Relaxed structures: Cc Ga2Se3(010) on Fd-3m Si(110)

3 cells of Ga2Se3(010) on 6 of Si(110), with [100] along [1-1-2]; the film is strained by +0.2% and −1.2% in the plane and +0.3% along its normal. The learned potential PET-MAD placed the film on the substrate, for up to three pairs of terminations. DFT then relaxed up to 6 Å on each side of the interface, with the rest of the substrate held and the rest of the film rigid, and the same atoms of each slab alone.

The interface (48 Ga, 12 H, 72 Se and 144 Si atoms), relaxed in r2SCAN+rVV10:
276
Lattice="3.8403 5.431 0 -15.3612 10.862 0 0 0 60.48" pbc="T T F"
H 0.008 2.223 7.283
H -5.749 4.58 7.283
H -1.909 4.58 7.283
H 1.932 4.58 7.283
H -7.672 7.654 7.283
H -3.832 7.654 7.283
H 0.008 7.654 7.283
H -13.43 10.011 7.283
H -9.589 10.011 7.283
H -5.749 10.011 7.283
H -11.513 13.085 7.283
H -7.672 13.085 7.283
Si 0.008 1.355 8.5
Si -5.753 5.451 8.499
Si -1.913 5.451 8.499
Si 1.927 5.451 8.499
Si -7.672 6.786 8.5
Si -3.832 6.786 8.5
Si 0.008 6.786 8.5
Si -13.434 10.882 8.499
Si -9.593 10.882 8.499
Si -5.753 10.882 8.499
Si -11.513 12.217 8.5
Si -7.672 12.217 8.5
Si -3.834 2.723 10.399
Si 0.006 2.723 10.399
Si -5.754 4.077 10.398
Si -1.914 4.077 10.398
Si 1.927 4.077 10.398
Si -11.515 8.154 10.399
Si -7.675 8.154 10.399
Si -3.834 8.154 10.399
Si -13.434 9.508 10.398
Si -9.594 9.508 10.398
Si -5.754 9.508 10.398
Si -11.515 13.585 10.399
Si 0.004 1.359 12.312
Si -5.758 5.435 12.313
Si -1.918 5.435 12.313
Si 1.922 5.435 12.313
Si -7.677 6.79 12.312
Si -3.836 6.79 12.312
Si 0.004 6.79 12.312
Si -13.439 10.866 12.313
Si -9.598 10.866 12.313
Si -5.758 10.866 12.313
Si -11.517 12.221 12.312
Si -7.677 12.221 12.312
Si -3.84 2.716 14.226
Si 0 2.716 14.226
Si -5.76 4.073 14.226
Si -1.92 4.073 14.226
Si 1.92 4.073 14.226
Si -11.521 8.147 14.226
Si -7.681 8.146 14.226
Si -3.84 8.146 14.226
Si -13.441 9.504 14.226
Si -9.601 9.504 14.226
Si -5.76 9.504 14.226
Si -11.521 13.578 14.226
Si 0 1.358 16.146
Si -5.76 5.431 16.146
Si -1.92 5.431 16.146
Si 1.92 5.431 16.146
Si -7.681 6.789 16.146
Si -3.84 6.789 16.146
Si 0 6.789 16.146
Si -13.441 10.862 16.146
Si -9.601 10.862 16.146
Si -5.76 10.862 16.146
Si -11.521 12.22 16.146
Si -7.681 12.22 16.146
Si -3.84 2.715 18.067
Si 0 2.716 18.067
Si -5.76 4.073 18.067
Si -1.92 4.073 18.067
Si 1.92 4.073 18.067
Si -11.521 8.146 18.067
Si -7.681 8.146 18.067
Si -3.84 8.146 18.067
Si -13.441 9.504 18.067
Si -9.601 9.504 18.067
Si -5.76 9.504 18.067
Si -11.521 13.578 18.067
Si 0 1.358 19.987
Si -5.76 5.431 19.987
Si -1.92 5.431 19.987
Si 1.92 5.431 19.987
Si -7.681 6.789 19.987
Si -3.84 6.789 19.987
Si 0 6.789 19.987
Si -13.441 10.862 19.987
Si -9.601 10.862 19.987
Si -5.76 10.862 19.987
Si -11.521 12.22 19.987
Si -7.681 12.22 19.987
Si -3.84 2.715 21.907
Si 0 2.716 21.907
Si -5.76 4.073 21.907
Si -1.92 4.073 21.907
Si 1.92 4.073 21.907
Si -11.521 8.146 21.907
Si -7.681 8.146 21.907
Si -3.84 8.146 21.907
Si -13.441 9.504 21.907
Si -9.601 9.504 21.907
Si -5.76 9.504 21.907
Si -11.521 13.578 21.907
Si 0 1.358 23.827
Si -5.76 5.431 23.827
Si -1.92 5.431 23.827
Si 1.92 5.431 23.827
Si -7.681 6.789 23.827
Si -3.84 6.789 23.827
Si 0 6.789 23.827
Si -13.441 10.862 23.827
Si -9.601 10.862 23.827
Si -5.76 10.862 23.827
Si -11.521 12.22 23.827
Si -7.681 12.22 23.827
Si 0.008 2.738 25.708
Si -1.902 4.091 25.735
Si 1.939 4.066 25.745
Si -7.698 8.135 25.747
Si -1.945 9.462 25.728
Si -9.597 14.918 25.742
Si -3.822 2.73 25.762
Si -3.88 8.122 25.775
Si -11.487 8.169 25.785
Si -9.573 9.544 25.76
Si -5.793 9.506 25.756
Si -11.514 13.552 25.764
Si 0.044 1.365 27.589
Si -5.872 5.405 27.615
Si 1.957 5.499 27.627
Si -3.855 6.624 27.634
Si -1.853 5.395 27.672
Si -7.733 6.822 27.691
Si 0.025 6.806 27.699
Si -13.481 10.781 27.682
Si -9.532 10.95 27.665
Si -5.774 10.858 27.693
Si -11.555 12.144 27.668
Si -7.632 12.34 27.807
Si -0.094 2.831 29.386
Si -3.653 2.967 29.448
Si 1.945 4.021 29.426
Si -5.883 9.238 29.422
Si -1.99 9.344 29.433
Si -3.911 7.982 29.522
Si -9.364 9.565 29.534
Si -11.463 13.596 29.503
Si -11.531 8.588 29.594
Si -1.83 4.408 29.785
Si -7.728 7.86 29.792
Si -13.597 9.758 29.805
Se -5.932 10.642 31.318
Se -12.176 12.083 31.308
Ga -8.424 10.874 31.402
Ga 0.818 2.123 31.47
Se -4.681 6.896 31.647
Ga -5.402 4.503 31.653
Se 1.399 4.682 31.674
Se -0.081 7.904 31.799
Se -7.938 13.325 31.859
Se -7.954 7.323 33.439
Ga -2.343 3.105 33.548
Ga 2.878 5.046 33.546
Se -1.515 5.43 33.472
Ga -4.902 10.398 33.525
Ga -11.232 12.296 33.544
Se -10.441 14.643 33.501
Ga -3.306 7.056 33.593
Ga -10.104 8.456 33.559
Se -0.21 1.901 33.703
Se -9.333 10.731 33.685
Se -2.712 9.402 33.782
Se -3.596 2.885 35.53
Se 1.56 4.457 35.534
Ga -0.29 6.052 35.503
Se -4.774 6.392 35.462
Ga -6.726 7.92 35.475
Ga -13.076 9.773 35.539
Se -6.197 10.19 35.462
Se -12.522 12.036 35.496
Se -11.337 8.036 35.618
Se -0.382 2.008 37.427
Se -1.653 5.367 37.406
Se -8.054 7.178 37.406
Se -2.943 9.249 37.427
Se -9.343 11.06 37.427
Se -10.614 14.419 37.406
Ga 2.906 5.172 37.468
Ga -3.494 6.983 37.468
Ga -9.895 8.793 37.468
Se -3.46 2.794 39.298
Se -6.02 10.035 39.298
Se -12.421 11.846 39.298
Ga 0.883 2.289 39.376
Ga -5.518 4.1 39.376
Ga -0.399 5.906 39.436
Ga -6.799 7.717 39.436
Ga -13.2 9.527 39.436
Ga -8.078 11.341 39.376
Se 1.663 4.606 39.513
Se -4.737 6.417 39.513
Se -11.137 8.227 39.513
Ga -2.217 3.361 41.342
Ga -4.777 10.602 41.342
Ga -11.177 12.413 41.342
Se -0.373 1.747 41.406
Se -1.661 5.625 41.387
Se -8.062 7.436 41.387
Se -2.933 8.989 41.406
Se -9.333 10.799 41.406
Se -10.622 14.677 41.387
Ga 0.986 2.457 43.318
Se -3.574 2.652 43.256
Ga -5.415 4.267 43.318
Se 1.538 4.723 43.277
Se -4.863 6.534 43.277
Se -11.263 8.344 43.277
Se -6.134 9.893 43.256
Ga -7.975 11.509 43.318
Se -12.534 11.704 43.256
Se -1.54 5.51 45.148
Se -7.941 7.32 45.148
Se -10.501 14.561 45.148
Ga 2.803 5.005 45.227
Ga -3.598 6.815 45.227
Ga -9.998 8.626 45.227
Ga -2.319 3.191 45.286
Ga -4.879 10.432 45.286
Ga -11.28 12.242 45.286
Se -0.257 1.891 45.363
Se -2.817 9.132 45.363
Se -9.217 10.942 45.363
Se -3.581 2.91 47.237
Ga -0.296 6.076 47.192
Ga -6.697 7.887 47.192
Ga -13.097 9.697 47.192
Se -6.142 10.151 47.237
Se -12.542 11.962 47.237
Se 1.548 4.463 47.256
Se -4.853 6.273 47.256
Se -11.253 8.083 47.256
Se -0.36 1.996 49.12
Se -1.656 5.367 49.101
Se -8.056 7.177 49.101
Se -2.92 9.237 49.12
Se -9.321 11.048 49.12
Se -10.617 14.419 49.101
Ga 2.891 5.175 49.188
Ga -3.509 6.985 49.188
Ga -9.91 8.795 49.188
Se -3.478 2.773 50.918
Se -6.038 10.014 50.918
Se -12.438 11.825 50.918
Ga 0.832 2.238 51.133
Ga -5.568 4.048 51.133
Ga -0.363 5.895 51.115
Ga -6.764 7.706 51.115
Ga -13.164 9.516 51.115
Ga -8.128 11.29 51.133
Se 1.661 4.571 51.22
Se -4.739 6.381 51.22
Se -11.14 8.191 51.22
Ga -1.843 3.318 52.593
Ga -4.403 10.559 52.593
Ga -10.804 12.37 52.593
Se -1.685 5.58 53.051
Se -8.085 7.391 53.051
Se -10.646 14.632 53.051
Se -0.25 1.773 53.203
Se -2.81 9.014 53.203
Se -9.211 10.825 53.203

The strained slab of Cc Ga2Se3(010) alone (48 Ga and 72 Se atoms), relaxed in r2SCAN+rVV10:
120
Lattice="3.8403 5.431 0 -15.3612 10.862 0 0 0 35.84" pbc="T T F"
Se -3.427 2.679 7.049
Se -5.987 9.921 7.048
Se -12.386 11.728 7.048
Se 1.536 4.675 7.2
Se -4.864 6.488 7.198
Se -11.263 8.297 7.197
Ga 1.382 2.411 7.656
Ga -5.02 4.225 7.657
Ga -7.58 11.466 7.655
Se -1.515 5.478 9.032
Se -7.914 7.289 9.031
Se -10.474 14.528 9.032
Ga -2.346 3.145 9.12
Ga 2.861 4.993 9.134
Ga -3.539 6.804 9.132
Ga -9.939 8.615 9.132
Ga -4.906 10.387 9.121
Ga -11.305 12.195 9.12
Se -0.255 1.873 9.332
Se -2.817 9.114 9.332
Se -9.214 10.924 9.331
Se -3.54 2.903 11.134
Se 1.568 4.466 11.149
Ga -0.287 6.082 11.064
Se -4.832 6.275 11.147
Ga -6.686 7.891 11.064
Se -11.232 8.086 11.148
Ga -13.086 9.702 11.064
Se -6.098 10.143 11.134
Se -12.497 11.954 11.134
Se -0.36 2.011 13.016
Se -1.631 5.37 12.995
Se -8.032 7.18 12.995
Se -2.92 9.252 13.016
Se -9.321 11.062 13.016
Se -10.592 14.422 12.995
Ga 2.929 5.175 13.057
Ga -3.472 6.985 13.057
Ga -9.873 8.796 13.057
Se -3.438 2.797 14.887
Se -5.998 10.038 14.887
Se -12.399 11.848 14.887
Ga 0.905 2.292 14.965
Ga -5.495 4.102 14.965
Ga -0.376 5.909 15.025
Ga -6.777 7.719 15.025
Ga -13.177 9.53 15.025
Ga -8.056 11.344 14.965
Se 1.686 4.609 15.102
Se -4.715 6.419 15.102
Se -11.115 8.229 15.102
Ga -2.194 3.363 16.931
Ga -4.754 10.605 16.931
Ga -11.155 12.415 16.931
Se -0.35 1.75 16.994
Se -1.639 5.628 16.976
Se -8.039 7.438 16.976
Se -2.91 8.991 16.994
Se -9.311 10.802 16.994
Se -10.6 14.68 16.976
Se -3.551 2.655 18.845
Se -6.111 9.896 18.845
Se -12.512 11.706 18.845
Ga 1.008 2.46 18.907
Ga -5.392 4.27 18.907
Se 1.56 4.726 18.866
Se -4.84 6.536 18.866
Se -11.241 8.347 18.866
Ga -7.952 11.511 18.907
Se -1.518 5.512 20.737
Se -7.918 7.322 20.737
Se -10.479 14.564 20.737
Ga 2.825 5.007 20.815
Ga -3.575 6.818 20.815
Ga -9.976 8.628 20.815
Ga -2.296 3.193 20.875
Ga -4.857 10.435 20.875
Ga -11.257 12.245 20.875
Se -0.234 1.893 20.952
Se -2.794 9.135 20.952
Se -9.195 10.945 20.952
Se -3.559 2.913 22.826
Se 1.57 4.465 22.845
Ga -0.274 6.079 22.781
Se -4.83 6.276 22.845
Ga -6.674 7.889 22.781
Se -11.231 8.086 22.845
Ga -13.075 9.7 22.781
Se -6.119 10.154 22.826
Se -12.52 11.964 22.826
Se -0.338 1.998 24.709
Se -1.634 5.37 24.689
Se -8.034 7.18 24.689
Se -2.898 9.24 24.709
Se -9.298 11.05 24.709
Se -10.594 14.421 24.689
Ga 2.913 5.177 24.777
Ga -3.487 6.987 24.777
Ga -9.887 8.798 24.777
Se -3.455 2.776 26.507
Se -6.016 10.017 26.507
Se -12.416 11.827 26.507
Ga 0.855 2.241 26.722
Ga -5.546 4.051 26.722
Ga -0.341 5.898 26.704
Ga -6.741 7.708 26.704
Ga -13.142 9.519 26.704
Ga -8.106 11.292 26.722
Se 1.683 4.573 26.809
Se -4.717 6.384 26.809
Se -11.117 8.194 26.809
Ga -1.821 3.321 28.183
Ga -4.381 10.562 28.183
Ga -10.781 12.372 28.183
Se -1.662 5.583 28.64
Se -8.063 7.393 28.64
Se -10.623 14.634 28.64
Se -0.228 1.775 28.792
Se -2.788 9.017 28.792
Se -9.188 10.827 28.792
